Relaxed structures: I4/mmm In(101) on Cmcm YSi(010)

7 cells of In(101) on 4 of YSi(010), with [12-1] along [100]; the film is strained by +0.9% and −2.5% in the plane and +1.6% along its normal. The learned potential PET-MAD placed the film on the substrate, for up to three pairs of terminations. DFT then relaxed up to 6 Å on each side of the interface, with the rest of the substrate held and the rest of the film rigid, and the same atoms of each slab alone.

The interface (In35Si24Y24), relaxed in r2SCAN+rVV10:
83
Lattice="0 8.5524 0 -7.6737 -4.2762 0 0 0 40.32" pbc="T T F"
Y -4.804 0.006 6.796
Y -0.968 0.006 6.796
Y -4.804 4.282 6.796
Y -0.968 4.282 6.796
Si -6.722 -2.134 7.398
Si -6.722 2.142 7.398
Si -2.885 2.142 7.398
Si -2.885 6.419 7.398
Si -4.801 -2.136 8.975
Si -4.801 2.14 8.975
Si -0.965 2.14 8.975
Si -0.965 6.416 8.975
Y -6.717 0 9.683
Y -2.881 0 9.683
Y -6.717 4.276 9.683
Y -2.881 4.276 9.683
Y -4.796 -2.138 11.977
Y -4.796 2.138 11.977
Y -0.959 2.138 11.977
Y -0.959 6.414 11.977
Si -6.715 0 12.657
Si -2.878 0 12.657
Si -6.715 4.276 12.657
Si -2.878 4.276 12.657
Si -4.796 0 14.252
Si -0.959 0 14.252
Si -4.796 4.276 14.252
Si -0.959 4.276 14.252
Y -6.715 -2.138 14.932
Y -6.715 2.138 14.932
Y -2.878 2.138 14.932
Y -2.878 6.414 14.932
Y -0.959 -0.001 17.25
Y -4.809 -0.003 17.258
Y -4.804 4.285 17.261
Y -0.955 4.284 17.26
Si -6.725 -2.137 17.936
Si -6.713 2.141 17.929
Si -2.883 2.141 17.921
Si -2.88 6.416 17.906
Si -4.812 -2.136 19.477
Si -4.788 2.145 19.477
Si -0.971 2.138 19.475
Si -0.956 6.423 19.472
Y -2.89 -0.013 20.214
Y -6.718 0.026 20.315
Y -6.722 4.268 20.291
Y -2.87 4.302 20.265
In -5.943 -2.199 22.594
In -1.24 0.818 22.808
In -7.284 2.317 22.811
In -2.783 6.473 22.823
In -4.567 0.577 22.877
In -1.075 3.844 22.949
In -4.407 3.609 22.955
In -4.765 -1.696 25.422
In -6.907 0.711 25.476
In -0.322 1.968 25.467
In -5.912 3.804 25.537
In -1.469 7.429 25.496
In -3.564 1.396 25.553
In -2.59 4.444 25.554
In -6.415 -1.246 28.206
In -3.127 -0.636 28.206
In -5.319 1.808 28.206
In -2.03 2.419 28.206
In -7.512 4.252 28.206
In -4.223 4.862 28.206
In -0.934 5.473 28.206
In -6.06 -3.108 30.87
In -4.964 -0.054 30.87
In -1.675 0.557 30.87
In -7.156 2.39 30.87
In -3.868 3.001 30.87
In -0.579 3.612 30.87
In -2.771 6.055 30.87
In -4.598 -1.912 33.589
In -6.791 0.532 33.589
In -3.502 1.143 33.589
In -0.213 1.753 33.589
In -5.694 3.586 33.589
In -2.406 4.197 33.589
In -1.31 7.251 33.589

The strained slab of I4/mmm In(101) alone (In35), relaxed in r2SCAN+rVV10:
35
Lattice="0 8.5524 0 -7.6737 -4.2762 0 0 0 24" pbc="T T F"
In -5.888 -2.655 6.664
In -4.791 0.399 6.665
In -1.502 1.011 6.664
In -6.982 2.844 6.665
In -3.694 3.454 6.665
In -0.406 4.066 6.664
In -2.599 6.509 6.665
In -4.527 -1.59 9.322
In -6.72 0.854 9.322
In -3.43 1.464 9.322
In -0.142 2.076 9.321
In -5.622 3.909 9.322
In -2.334 4.519 9.321
In -1.237 7.574 9.321
In -7.506 -4.08 11.997
In -6.41 -1.025 11.997
In -3.121 -0.414 11.997
In -5.314 2.029 11.997
In -2.025 2.64 11.997
In -4.217 5.084 11.997
In -0.929 5.695 11.997
In -6.054 -2.887 14.661
In -4.958 0.168 14.661
In -1.669 0.778 14.661
In -7.151 2.611 14.661
In -3.862 3.222 14.661
In -0.573 3.833 14.661
In -2.766 6.276 14.661
In -4.593 -1.69 17.379
In -6.785 0.753 17.379
In -3.496 1.364 17.379
In -0.208 1.975 17.379
In -5.689 3.808 17.379
In -2.4 4.418 17.379
In -1.304 7.473 17.379
